Relaxed point defects in InAsZnSe (Pmn21)

Each is one defect in a periodic cell, named by the atoms that it adds and removes. Nearby atoms may have rearranged, and its site needn't be the most stable one. Unless it was free, the lattice is the bulk crystal's, which may come from another functional.

Se in place of one As atom (As23In24Se25Zn24, charge +1), relaxed in r2SCAN:
96
Lattice="0 8.346 -11.7313 0 -8.346 -11.7313 -12.5637 8.346 0" pbc="T T T"
Se -6.28 5.119 -22.073
As -2.098 1.201 -21.948
Zn -6.281 3.17 -20.538
Zn -2.105 3.164 -20.529
In -10.465 7.336 -20.548
Se -4.192 3.245 -19.139
Se -8.37 3.252 -19.139
As -0.001 -1.174 -19.021
As -8.369 7.165 -19.013
Zn -0.002 -3.132 -17.583
In -4.188 1.031 -17.621
In -0.001 1.032 -17.616
Zn -8.374 5.195 -17.593
Zn -4.195 5.182 -17.599
In -8.377 9.377 -17.621
Se -2.098 -3.224 -16.203
Se -10.468 5.122 -16.204
Se -6.278 5.12 -16.203
Se -2.09 5.133 -16.216
As -6.275 1.197 -16.078
As -2.095 1.201 -16.09
As -10.47 9.547 -16.09
In -6.281 -1.015 -14.682
In -2.098 -1.007 -14.689
Zn -10.469 3.175 -14.665
Zn -6.28 3.17 -14.665
Zn -2.089 3.167 -14.674
In -10.468 7.339 -14.69
In -6.285 7.331 -14.683
In -2.097 7.327 -14.664
Zn -10.475 11.512 -14.675
Se 0 -5.108 -13.276
Se -8.379 3.242 -13.272
Se -4.18 3.248 -13.277
Se 0 3.25 -13.277
Se -8.384 11.593 -13.276
As -0.001 -1.182 -13.161
As -8.371 -1.181 -13.145
As -4.184 -1.178 -13.148
As -8.382 7.168 -13.149
As -4.195 7.165 -13.146
As -0.001 7.167 -13.141
Zn -0.001 -3.153 -11.752
In -4.191 1.037 -11.761
In 0 1.029 -11.78
In -8.373 9.382 -11.76
In 0 -7.311 -11.744
Zn -4.192 -3.154 -11.737
In -8.372 1.032 -11.75
Zn -8.375 5.192 -11.738
Zn -4.189 5.19 -11.732
Zn -0.001 5.189 -11.729
In -4.192 9.377 -11.75
Zn -8.378 13.536 -11.733
Se -2.082 -3.225 -10.332
Se -10.484 5.122 -10.332
Se -6.287 5.119 -10.342
Se -2.095 5.119 -10.336
Se -10.471 13.465 -10.336
As -10.467 1.201 -10.217
As -6.275 1.199 -10.218
As -2.08 1.218 -10.223
As -6.289 9.544 -10.218
As -10.485 9.564 -10.223
In -2.189 -1.002 -8.884
In -10.377 7.344 -8.883
In -6.286 -1.014 -8.827
Zn -10.459 3.164 -8.797
Zn -6.284 3.17 -8.807
Zn -2.107 3.179 -8.792
In -6.281 7.331 -8.827
In -2.101 7.336 -8.816
Zn -10.457 11.526 -8.792
Se 0 -5.086 -7.417
Se -8.373 3.245 -7.408
Se -4.195 3.252 -7.407
Se 0 3.256 -7.411
As -4.191 -1.177 -7.266
Se -0.001 -1.132 -7.287
As -8.375 7.169 -7.265
As -4.197 7.164 -7.282
In -4.212 1.051 -5.894
Zn -8.371 5.182 -5.868
Zn -4.193 5.195 -5.861
In -8.352 9.398 -5.894
Zn -0.001 -3.209 -5.832
In -0.001 1.15 -5.798
Se -10.476 5.133 -4.485
Se -6.288 5.12 -4.471
As -6.29 1.197 -4.346
As -2.127 1.185 -4.342
As -10.439 9.531 -4.344
Zn -6.284 3.17 -2.933
Zn -2.095 3.176 -2.932
In -10.47 7.326 -2.932
Se -4.186 3.242 -1.54

One interstitial Zn atom (As24In24Se24Zn25, charge +2), relaxed in r2SCAN:
97
Lattice="0 8.346 -11.7313 0 -8.346 -11.7313 -12.5637 8.346 0" pbc="T T T"
Se -6.267 5.1 -22.08
As -2.094 1.186 -21.944
In -10.468 7.32 -20.551
Zn -6.294 3.159 -20.534
Zn -2.093 3.157 -20.534
Se -4.191 3.226 -19.157
Se -8.38 3.237 -19.145
As -12.561 7.158 -19.017
As -8.374 7.155 -19.002
In -4.197 1.019 -17.622
Zn -4.286 5.133 -17.632
Zn -12.557 5.2 -17.591
Zn -8.391 5.174 -17.605
In -12.555 9.365 -17.623
In -8.397 9.382 -17.629
Se -2.095 -3.27 -16.218
Se -10.469 5.108 -16.21
Se -6.302 5.111 -16.206
Se -2.094 5.108 -16.209
As -6.278 1.189 -16.085
As -2.094 1.179 -16.104
As -10.475 9.534 -16.085
In -6.284 -1.024 -14.697
In -2.095 -1.037 -14.703
Zn -10.456 3.175 -14.662
Zn -6.291 3.155 -14.671
In -10.468 7.321 -14.697
In -6.303 7.317 -14.69
Zn -10.461 11.501 -14.671
Zn -2.095 3.064 -14.598
In -2.094 7.321 -14.498
Se -0.001 -5.132 -13.291
Se -8.372 3.236 -13.27
Se -4.199 3.242 -13.277
Se -12.554 11.588 -13.278
Se -8.381 11.581 -13.269
As -8.365 -1.189 -13.152
As -4.187 -1.2 -13.173
As -0.002 -1.2 -13.174
As -8.387 7.156 -13.152
As -4.247 7.158 -13.108
As -12.505 15.504 -13.107
Zn -4.186 -3.166 -11.762
Zn -0.004 -3.165 -11.763
In -8.375 1.022 -11.76
In -4.19 1.012 -11.791
In -12.562 9.359 -11.792
In -8.379 9.367 -11.76
In -12.552 1.034 -11.724
Zn -8.379 5.184 -11.743
Zn -4.198 5.169 -11.711
In -4.2 9.379 -11.724
Zn -12.556 13.515 -11.712
Zn -8.375 13.531 -11.743
Se -2.095 -3.263 -10.367
As -2.094 1.23 -10.267
Se -10.487 5.1 -10.349
Se -6.296 5.113 -10.342
Se -2.094 5.119 -10.344
Se -10.458 13.458 -10.342
As -10.453 1.189 -10.21
As -6.265 1.201 -10.233
As -10.488 9.546 -10.232
As -6.3 9.535 -10.21
In -2.095 -1.014 -8.97
In -6.364 -1.024 -8.891
In -10.394 7.321 -8.889
Zn -10.457 3.159 -8.803
Zn -6.3 3.17 -8.815
Zn -2.094 3.173 -8.818
In -6.286 7.32 -8.819
In -2.095 7.324 -8.812
Zn -10.452 11.515 -8.815
Se -12.56 3.227 -7.425
Se -8.372 3.238 -7.414
Se -4.191 3.277 -7.437
Se -12.562 11.621 -7.438
As -4.173 -1.157 -7.298
As -0.019 -1.159 -7.296
As -8.381 7.155 -7.271
As -4.193 7.159 -7.286
In -4.296 1.129 -5.91
Zn -12.469 5.133 -5.899
Zn -8.362 5.174 -5.873
Zn -4.198 5.202 -5.858
In -8.356 9.381 -5.898
In -12.457 9.473 -5.912
Zn -2.101 -1.065 -5.841
Se -10.451 5.111 -4.474
Se -6.285 5.109 -4.478
As -2.094 1.111 -4.408
As -6.327 1.194 -4.33
As -10.426 9.539 -4.331
In -10.45 7.317 -2.958
Zn -6.297 3.176 -2.929
Zn -2.095 3.175 -2.916
Se -4.188 3.214 -1.559

As in place of one Se atom (As25In24Se23Zn24, charge -1), relaxed in r2SCAN:
96
Lattice="0 8.346 -11.7313 0 -8.346 -11.7313 -12.5637 8.346 0" pbc="T T T"
Se -6.286 5.117 -22.067
As -2.11 1.211 -21.946
Zn -6.283 3.164 -20.527
Zn -2.017 3.172 -20.475
In -10.493 7.346 -20.545
Se -8.386 3.237 -19.14
Se -4.199 3.239 -19.147
As -0.002 -1.165 -18.986
As -8.386 7.171 -19.015
In 0 1.149 -17.707
Zn -0.003 -3.148 -17.606
In -4.166 1.042 -17.61
Zn -8.383 5.192 -17.607
Zn -4.185 5.183 -17.605
In -8.398 9.388 -17.611
Se -2.095 -3.227 -16.201
Se -10.471 5.119 -16.202
Se -6.288 5.118 -16.21
Se -2.107 5.129 -16.19
As -6.279 1.193 -16.092
As -2.068 1.185 -16.087
As -10.495 9.531 -16.087
In -6.281 -1.013 -14.689
In -2.092 -1.005 -14.683
Zn -10.47 3.166 -14.669
Zn -6.28 3.164 -14.674
Zn -2.101 3.16 -14.678
In -10.474 7.34 -14.684
In -6.285 7.334 -14.69
In -2.095 7.327 -14.677
Zn -10.464 11.506 -14.679
Se 0 -5.106 -13.271
Se -8.37 3.236 -13.276
Se -4.192 3.235 -13.267
Se 0 3.237 -13.275
Se -8.373 11.581 -13.268
As -8.37 -1.184 -13.151
As -4.191 -1.186 -13.154
As -8.375 7.16 -13.154
As -4.196 7.161 -13.152
As -0.001 -1.19 -13.144
As -0.001 7.173 -13.138
In 0 1.026 -11.752
In 0 -7.314 -11.724
Zn -4.191 -3.157 -11.739
Zn -0.001 -3.158 -11.72
In -8.377 1.02 -11.748
In -4.184 1.019 -11.746
Zn -8.374 5.189 -11.739
Zn -4.189 5.189 -11.734
Zn -0.001 5.188 -11.738
In -8.381 9.366 -11.747
In -4.189 9.366 -11.749
Zn -8.377 13.535 -11.735
Se -2.112 -3.233 -10.354
Se -10.453 5.113 -10.354
Se -6.279 5.117 -10.335
Se -2.095 5.122 -10.34
Se -10.471 13.468 -10.34
As -10.455 1.212 -10.214
As -6.277 1.193 -10.215
As -2.091 1.184 -10.21
As -10.474 9.529 -10.21
As -6.288 9.539 -10.216
In -6.287 -1.014 -8.809
In -2.077 -1.039 -8.817
Zn -6.281 3.164 -8.795
Zn -2.088 3.167 -8.809
In -10.488 7.306 -8.817
In -6.279 7.332 -8.809
In -2.074 7.347 -8.813
Zn -10.476 11.512 -8.809
Zn -10.548 3.172 -8.743
As -0.001 -5.064 -7.43
Se -8.366 3.239 -7.415
Se -4.178 3.237 -7.409
Se 0 3.247 -7.407
As -4.185 -1.185 -7.288
As -0.001 -1.195 -7.257
As -8.381 7.162 -7.287
As -4.18 7.171 -7.283
Zn -0.003 -3.237 -5.889
In -4.184 1.023 -5.884
In 0 1.029 -5.899
Zn -8.382 5.183 -5.873
Zn -4.184 5.192 -5.876
In -8.38 9.369 -5.884
Se -10.459 5.129 -4.459
Se -6.279 5.118 -4.478
As -6.285 1.193 -4.361
As -2.091 1.193 -4.348
As -10.474 9.538 -4.349
Zn -6.284 3.164 -2.943
Zn -2.094 3.166 -2.937
In -10.471 7.326 -2.946
Se -4.194 3.236 -1.544
